Relaxed surfaces of Co5Ga4As2 (R-3m)

Miller indices refer to the conventional cell with roughly a = 4.0 Å, c = 32.9 Å. A slab's termination, or an adsorbate's site, needn't be the most stable one. Unless it was free, the lattice is the bulk crystal's, which may come from another functional.

A (0001) slab (4 As, 10 Co and 8 Ga atoms), relaxed in r2SCAN:
22
Lattice="3.9598 0 0 -1.9799 3.4293 0 0 0 34.0326" pbc="T T F"
As 0 0 7.033
Co 0 2.286 7.828
Ga 1.98 1.143 8.7
Co 0 0 9.477
Ga 0 2.286 10.379
Co 1.98 1.143 11.216
Ga 0 0 12.055
Co 0 2.286 12.95
Ga 1.98 1.143 13.735
Co 0 0 14.607
As 0 2.286 15.409
As 0 2.286 18.623
Co 1.98 1.143 19.426
Ga 0 0 20.298
Co 0 2.286 21.083
Ga 1.98 1.143 21.978
Co 0 0 22.817
Ga 0 2.286 23.653
Co 1.98 1.143 24.555
Ga 0 0 25.333
Co 0 2.286 26.204
As 1.98 1.143 27
